Relaxed surfaces of NdBO3 (Pnma)

Miller indices refer to the conventional cell with roughly a = 5.8 Å, b = 5.1 Å, c = 8.1 Å. A slab's termination, or an adsorbate's site, needn't be the most stable one. Unless it was free, the lattice is the bulk crystal's, which may come from another functional.

A (010) slab (12 B, 12 Nd and 36 O atoms), relaxed in r2SCAN:
60
Lattice="5.7518 0 0 0 8.0818 0 0 0 30.5" pbc="T T F"
O 4.686 5.483 7.884
O 1.81 6.64 7.884
B 2.178 5.856 8.893
B 5.054 6.266 8.893
O 2.168 4.492 9.067
O 5.044 7.631 9.067
Nd 1.438 0.366 9.164
Nd 4.314 3.675 9.164
O 3.287 1.48 10.219
O 0.412 2.561 10.219
O 5.305 5.574 10.154
O 2.429 6.549 10.154
B 0.455 1.909 11.424
B 3.331 2.132 11.424
O 0.597 0.541 11.481
O 3.473 3.5 11.481
Nd 1.383 4.744 11.475
Nd 4.259 7.379 11.475
O 3.366 1.422 12.597
O 0.491 2.618 12.597
O 5.211 5.465 12.828
O 2.335 6.657 12.828
Nd 1.482 0.684 13.979
Nd 4.358 3.356 13.979
O 2.303 4.596 14.004
B 2.386 5.957 14.007
B 5.262 6.165 14.007
O 5.179 7.527 14.004
O 5.254 5.471 15.191
O 2.378 6.652 15.191
O 3.374 1.43 15.309
O 0.498 2.611 15.309
O 0.573 0.555 16.496
B 0.49 1.917 16.493
B 3.366 2.124 16.493
O 3.449 3.486 16.496
Nd 1.394 4.725 16.521
Nd 4.27 7.397 16.521
O 3.417 1.424 17.672
O 0.541 2.617 17.672
O 5.261 5.463 17.903
O 2.385 6.659 17.903
Nd 1.493 0.703 19.025
Nd 4.368 3.338 19.025
O 2.278 4.582 19.019
O 5.154 7.54 19.019
B 2.421 5.95 19.076
B 5.297 6.173 19.076
O 3.322 1.533 20.346
O 0.446 2.508 20.346
O 5.34 5.521 20.281
O 2.464 6.601 20.281
Nd 1.438 4.407 21.336
Nd 4.314 7.716 21.336
O 0.708 0.451 21.433
O 3.583 3.59 21.433
B 0.698 1.815 21.607
B 3.574 2.225 21.607
O 3.942 1.442 22.616
O 1.066 2.599 22.616

A (010) slab (12 B, 12 Nd and 36 O atoms), relaxed in r2SCAN:
60
Lattice="5.7518 0 0 0 8.0818 0 0 0 30.6599" pbc="T T F"
O 2.81 3.222 6.824
B 3.075 2.375 7.716
Nd 1.203 4.579 8.158
O 3.304 1.685 8.745
O 0.476 2.668 8.988
O 5.064 5.428 9.096
O 1.996 6.691 9.079
Nd 1.453 0.764 10.229
O 2.418 4.616 10.153
B 2.377 6.016 10.197
B 5.251 6.2 10.231
Nd 4.508 3.368 10.416
O 5.252 7.549 10.351
O 5.374 5.463 11.421
O 2.511 6.622 11.417
O 3.404 1.442 11.571
O 0.618 2.658 11.701
Nd 4.357 7.401 12.75
O 0.654 0.574 12.819
B 3.408 2.113 12.774
O 3.523 3.479 12.796
Nd 1.489 4.775 12.821
B 0.582 1.932 12.863
O 3.457 1.408 13.943
O 0.603 2.609 14.051
O 5.336 5.482 14.136
O 2.459 6.677 14.154
Nd 1.571 0.683 15.332
Nd 4.447 3.358 15.328
O 2.402 4.603 15.301
B 2.487 5.963 15.33
B 5.363 6.16 15.33
O 5.278 7.519 15.358
O 5.335 5.446 16.506
O 2.46 6.64 16.524
O 3.479 1.432 16.609
O 0.581 2.633 16.717
B 3.457 2.109 17.797
O 3.53 3.467 17.841
Nd 4.365 7.348 17.839
O 0.647 0.562 17.864
B 0.532 1.928 17.886
Nd 1.481 4.722 17.91
O 3.494 1.383 18.958
O 0.529 2.599 19.089
O 5.387 5.5 19.243
O 2.498 6.66 19.239
Nd 1.632 0.673 20.244
O 2.376 4.574 20.309
Nd 4.329 3.276 20.431
B 2.375 5.923 20.429
B 5.253 6.106 20.463
O 5.294 7.507 20.506
O 4.872 5.431 21.581
O 2.188 6.694 21.564
O 3.352 1.372 21.672
O 0.429 2.356 21.915
Nd 4.079 7.544 22.502
B 0.199 1.666 22.944
O 5.686 0.819 23.836

A (010) slab (16 B, 16 Nd and 48 O atoms), relaxed in r2SCAN with the first 24 atoms held:
80
Lattice="5.7518 0 0 0 8.0818 0 0 0 35.5466" pbc="T T F"
O 5.251 5.471 15.17
O 2.375 6.652 15.17
O 3.377 1.43 15.33
O 0.501 2.611 15.33
O 0.572 0.555 16.512
B 0.478 1.916 16.512
B 3.353 2.125 16.512
O 3.448 3.486 16.512
Nd 1.392 4.725 16.512
Nd 4.268 7.398 16.512
O 3.377 1.43 17.693
O 0.501 2.611 17.693
O 5.251 5.471 17.853
O 2.375 6.652 17.853
Nd 1.484 0.684 19.035
Nd 4.36 3.357 19.035
O 2.304 4.596 19.035
B 2.398 5.957 19.035
B 5.274 6.166 19.035
O 5.18 7.527 19.035
O 5.251 5.471 20.217
O 2.375 6.652 20.217
O 3.377 1.43 20.377
O 0.501 2.611 20.377
O 4.684 5.481 7.878
O 1.809 6.642 7.878
B 2.178 5.856 8.885
B 5.053 6.267 8.885
O 2.168 4.491 9.058
O 5.044 7.631 9.058
Nd 1.438 0.366 9.161
Nd 4.314 3.675 9.161
O 5.306 5.575 10.146
O 2.43 6.547 10.146
O 3.289 1.476 10.223
O 0.413 2.565 10.223
B 0.455 1.91 11.427
B 3.331 2.131 11.427
O 0.598 0.542 11.479
O 3.474 3.499 11.479
Nd 1.383 4.742 11.466
Nd 4.259 7.38 11.466
O 3.364 1.425 12.602
O 0.488 2.616 12.602
O 5.211 5.471 12.812
O 2.335 6.651 12.812
Nd 1.486 0.684 13.983
Nd 4.362 3.357 13.983
O 2.305 4.591 13.995
B 2.385 5.953 13.991
B 5.261 6.17 13.991
O 5.181 7.532 13.995
O 0.571 0.55 21.551
B 0.491 1.912 21.556
B 3.367 2.129 21.556
O 3.447 3.491 21.551
Nd 1.39 4.725 21.563
Nd 4.266 7.398 21.563
O 3.417 1.43 22.735
O 0.541 2.611 22.735
O 5.264 5.466 22.944
O 2.388 6.657 22.944
Nd 1.493 0.702 24.081
Nd 4.369 3.339 24.081
O 2.278 4.583 24.068
B 2.421 5.951 24.12
B 5.297 6.172 24.12
O 5.154 7.54 24.068
O 5.339 5.517 25.323
O 2.463 6.606 25.323
O 3.321 1.534 25.401
O 0.445 2.506 25.401
Nd 1.437 4.407 26.385
Nd 4.313 7.716 26.385
O 0.707 0.45 26.489
O 3.583 3.591 26.489
B 0.698 1.815 26.662
B 3.574 2.226 26.662
O 3.943 1.44 27.669
O 1.067 2.601 27.669
